Relaxed surfaces of CaCl2 (Pnnm)

Miller indices refer to the conventional cell with roughly a = 6.2 Å, b = 6.4 Å, c = 4.2 Å. A slab's termination, or an adsorbate's site, needn't be the most stable one. Unless it was free, the lattice is the bulk crystal's, which may come from another functional.

A (110) slab (6 Ca and 12 Cl atoms), relaxed in r2SCAN:
18
Lattice="4.1555 0 0 0 9.0096 0 0 0 27.5818" pbc="T T F"
Cl 0 8.554 7.563
Cl 2.078 2.634 8.8
Ca 2.078 8.832 9.186
Ca 0 4.296 9.394
Cl 2.078 6.032 9.523
Cl 0 0.089 11.079
Cl 0 3.876 12.03
Cl 2.078 6.878 13.456
Ca 2.078 4.163 13.791
Ca 0 8.667 13.791
Cl 2.078 1.447 14.126
Cl 0 4.449 15.552
Cl 0 8.236 16.502
Cl 2.078 2.293 18.059
Ca 0 4.029 18.188
Ca 2.078 8.503 18.396
Cl 2.078 5.691 18.781
Cl 0 8.78 20.019

A (010) slab (4 Ca and 8 Cl atoms), relaxed in r2SCAN:
12
Lattice="4.1555 0 0 0 6.2486 0 0 0 26.9361" pbc="T T F"
Cl 0 1.963 7.374
Ca 2.078 3.006 8.651
Cl 0 4.617 9.604
Cl 2.078 1.4 10.826
Ca 0 6.167 11.848
Cl 2.078 4.72 12.899
Cl 0 1.595 14.037
Ca 2.078 3.042 15.088
Cl 0 4.524 16.11
Cl 2.078 1.493 17.332
Ca 0 6.13 18.286
Cl 2.078 5.087 19.562

A (100) slab (4 Ca and 8 Cl atoms), relaxed in r2SCAN:
12
Lattice="4.1555 0 0 0 6.4906 0 0 0 27.2338" pbc="T T F"
Cl 2.078 5.342 7.635
Ca 0 6.368 8.92
Cl 2.078 1.511 9.856
Cl 0 4.637 11.007
Ca 2.078 3.154 12.036
Cl 0 1.691 13.081
Cl 2.078 4.937 14.153
Ca 0 6.399 15.197
Cl 2.078 1.391 16.227
Cl 0 4.757 17.378
Ca 2.078 3.123 18.314
Cl 0 2.097 19.599

A (210) slab (20 Ca and 40 Cl atoms), relaxed in r2SCAN with the first 26 atoms held:
60
Lattice="8.3109 0 0 0 14.4069 0 0 0 29.0956" pbc="T T F"
Ca 0 11.269 11.733
Ca 4.155 11.269 11.733
Cl 0 6.623 12.078
Cl 4.155 6.623 12.078
Cl 2.078 12.867 12.54
Cl 6.233 12.867 12.54
Ca 2.078 1.141 13.14
Ca 6.233 1.141 13.14
Cl 2.078 3.822 13.741
Cl 6.233 3.822 13.741
Cl 0 10.066 14.203
Cl 4.155 10.066 14.203
Ca 0 5.42 14.548
Ca 4.155 5.42 14.548
Cl 0 0.775 14.893
Cl 4.155 0.775 14.893
Cl 2.078 7.019 15.355
Cl 6.233 7.019 15.355
Ca 2.078 9.7 15.955
Ca 6.233 9.7 15.955
Cl 2.078 12.38 16.556
Cl 6.233 12.38 16.556
Cl 0 4.217 17.018
Cl 4.155 4.217 17.018
Ca 0 13.979 17.363
Ca 4.155 13.979 17.363
Cl 6.233 2.61 7.404
Cl 2.078 1.84 7.933
Cl 4.173 6.28 8.538
Cl 8.294 6.28 8.538
Ca 4.204 3.43 8.911
Ca 8.263 3.43 8.911
Cl 0.099 12.469 9.379
Cl 4.056 12.469 9.379
Ca 2.078 14.116 9.662
Ca 2.078 6.88 10.293
Ca 6.233 6.855 10.313
Cl 2.078 4.186 10.405
Cl 6.233 4.109 10.522
Cl 6.233 9.577 10.916
Cl 2.078 9.569 10.971
Cl 0.132 1.31 11.205
Cl 4.023 1.31 11.205
Cl 4.288 9.531 17.89
Cl 8.179 9.531 17.89
Cl 6.233 1.272 18.124
Cl 2.078 1.264 18.18
Cl 2.078 6.731 18.574
Cl 6.233 6.654 18.691
Ca 2.078 3.986 18.783
Ca 6.233 3.96 18.803
Ca 6.233 11.132 19.433
Cl 4.255 12.778 19.717
Cl 8.212 12.778 19.717
Ca 0.048 7.41 20.185
Ca 4.107 7.41 20.185
Cl 0.017 4.561 20.557
Cl 4.138 4.561 20.557
Cl 6.233 9.001 21.162
Cl 2.078 8.231 21.691
